Relaxed crystal structures

Na2ZnCo2O5 (C2/m), relaxed in r2SCAN:
{"group": "C2/m", "cell": {"a": 25.357, "b": 2.902, "c": 6.134, "beta": 123.76}, "sites": [["Zn", "2a", 0, 0, 0], ["Zn", "2c", 0, 0, 0.5], ["Co", "4i", 0.1008, 0.5, 0.4853], ["Co", "4i", 0.2002, 0, 0.4938], ["Na", "4i", 0.1012, 0.5, -0.0124], ["Na", "4i", 0.2007, 0, -0.0046], ["O", "4i", 0.0083, 0.5, 0.2556], ["O", "4i", 0.1073, 0, 0.2922], ["O", "4i", 0.2086, 0.5, 0.3063], ["O", "4i", 0.3079, 0, 0.3178], ["O", "4i", 0.4048, 0.5, 0.3191]]}

Na2ZnAl2O5 (C2/m), relaxed in r2SCAN:
{"group": "C2/m", "cell": {"a": 25.316, "b": 2.885, "c": 6.221, "beta": 123.51}, "sites": [["Zn", "2a", 0, 0, 0], ["Zn", "2c", 0, 0, 0.5], ["Al", "4i", 0.1004, 0.5, 0.486], ["Al", "4i", 0.2002, 0, 0.4932], ["Na", "4i", 0.1002, 0.5, -0.0166], ["Na", "4i", 0.2007, 0, -0.0045], ["O", "4i", 0.0091, 0.5, 0.2559], ["O", "4i", 0.1076, 0, 0.2913], ["O", "4i", 0.2083, 0.5, 0.3054], ["O", "4i", 0.308, 0, 0.3201], ["O", "4i", 0.4049, 0.5, 0.3225]]}

Na2ZnCo2O5 (Cm), relaxed in r2SCAN:
{"group": "Cm", "cell": {"a": 10.309, "b": 2.894, "c": 9.189, "beta": 136.85}, "sites": [["Co", "2a", 0, 0, 0], ["Co", "2a", 0.7917, 0, 0.3911], ["Zn", "2a", 0.6024, 0, 0.7905], ["Na", "2a", 0.396, 0, 0.1979], ["Na", "2a", 0.1943, 0, 0.5859], ["O", "2a", 0.6725, 0, 0.1059], ["O", "2a", 0.4604, 0, 0.4842], ["O", "2a", 0.3226, 0, 0.907], ["O", "2a", 0.1169, 0, 0.2842], ["O", "2a", 0.9314, 0, 0.7233]]}

Na2ZnCo2O5 (P21/m), relaxed in r2SCAN:
{"group": "P2_1/m", "cell": {"a": 25.3, "b": 2.902, "c": 6.129, "beta": 123.49}, "sites": [["Zn", "2e", 0.0512, 0.25, 0.9905], ["Zn", "2e", 0.0517, 0.25, 0.496], ["Co", "2e", 0.1521, 0.75, 0.4746], ["Co", "2e", 0.2515, 0.25, 0.4819], ["Co", "2e", 0.351, 0.75, 0.4906], ["Co", "2e", 0.4504, 0.25, 0.4971], ["Na", "2e", 0.1531, 0.75, 0.9787], ["Na", "2e", 0.2518, 0.25, 0.983], ["Na", "2e", 0.3508, 0.75, 0.9901], ["Na", "2e", 0.4503, 0.25, 0.9968], ["O", "2e", 0.0584, 0.75, 0.2433], ["O", "2e", 0.0451, 0.75, 0.7399], ["O", "2e", 0.1589, 0.25, 0.2824], ["O", "2e", 0.1466, 0.25, 0.6698], ["O", "2e", 0.2598, 0.75, 0.294], ["O", "2e", 0.2433, 0.75, 0.6703], ["O", "2e", 0.359, 0.25, 0.3011], ["O", "2e", 0.3429, 0.25, 0.6799], ["O", "2e", 0.4582, 0.75, 0.307], ["O", "2e", 0.4425, 0.75, 0.687]]}

Na2ZnCo2O5 (P-3), relaxed in r2SCAN:
{"group": "P-3", "cell": {"a": 5.745, "c": 22.41}, "sites": [["Co", "1a", 0, 0, 0], ["Co", "3e", 0.5, 0, 0], ["Co", "2d", "1/3", "2/3", 0.2295], ["Co", "6g", 0.8319, 0.6639, 0.2313], ["Na", "2d", "1/3", "2/3", 0.8848], ["Na", "6g", 0.1662, 0.3324, 0.1155], ["Na", "2c", 0, 0, 0.3388], ["Na", "2d", "1/3", "2/3", 0.3443], ["Zn", "6g", 0.6712, 0.0157, 0.4522], ["O", "2d", "1/3", "2/3", 0.0441], ["O", "6g", 0.8334, 0.6667, 0.044], ["O", "2c", 0, 0, 0.1871], ["O", "6g", 0.5005, 0.001, 0.1865], ["O", "2d", "1/3", "2/3", 0.7275], ["O", "6g", 0.1686, 0.3363, 0.2739], ["O", "6g", 0.324, -0.0133, 0.4437]]}
